Crystal record: Ca2V2N3 (C2/m)

Ca2V2N3 was modelled from Ca2Fe2N3 (C2/m; itself a constructed crystal) by replacing Fe by V.

The geometry is from PBEsol (Quantum ESPRESSO, 40 Ry cutoff) under symmetry constraints.

Computing times, on virtual CPUs of a shared Intel Xeon server
Method | k-points | One run
PBEsol (Quantum ESPRESSO) | 12×12×7 | 2.9 min on 8 CPUs
r2SCAN (VASP) | 12×12×7 | not given
PBEsol+DMFT (w2dynamics) | 12×12×6 | not given
One run is the wall time to compute the 7-atom cell from scratch, at fixed geometry with those k-points, plus any analysis of its bands, orbitals and charges, which differs between methods. DMFT's k-points and times are for primitive cells, which can have fewer atoms, and one run covers its bands and all the iterations of its loop.

The density of states is a broadened average over interpolated bands, and can be 20% or more from the value at the Fermi level itself.

The crystal is monoclinic (C2/m). Its primitive cell in extended XYZ format, in Å:
7
Lattice="-1.6214 5.2395 -0.0826 1.6214 5.2395 -0.0826 0 -1.5507 -5.3123" pbc="T T T"
N 0 0 0
N 0 2.604 -1.271
N 0 6.324 -4.207
Ca 0 3.053 -3.648
Ca 0 5.876 -1.829
V 0 0.248 -4.741
V 0 8.68 -0.736

Property | PBEsol
Formation energy (eV/atom) | −1.177
Volume per atom (Å³) | 12.95
Density of states at E_F (states/eV per atom) | 0.37

It has no band gap in PBEsol, and the states at the Fermi level are mainly V d. The machine-learned potential SevenNet-0 has no result, as it relaxes the parent to another structure. Dynamical mean-field theory (PBEsol+DMFT in w2dynamics; U = 5.8 eV and J = 0.64 eV on V d; a static U of 6 eV on N p) describes the paramagnet at 600 K. Such results depend on U and J, and some true Mott insulators stay metals. The paramagnet is a Fermi liquid. It has a mass enhancement of 1.2 and no large unscreened d moment.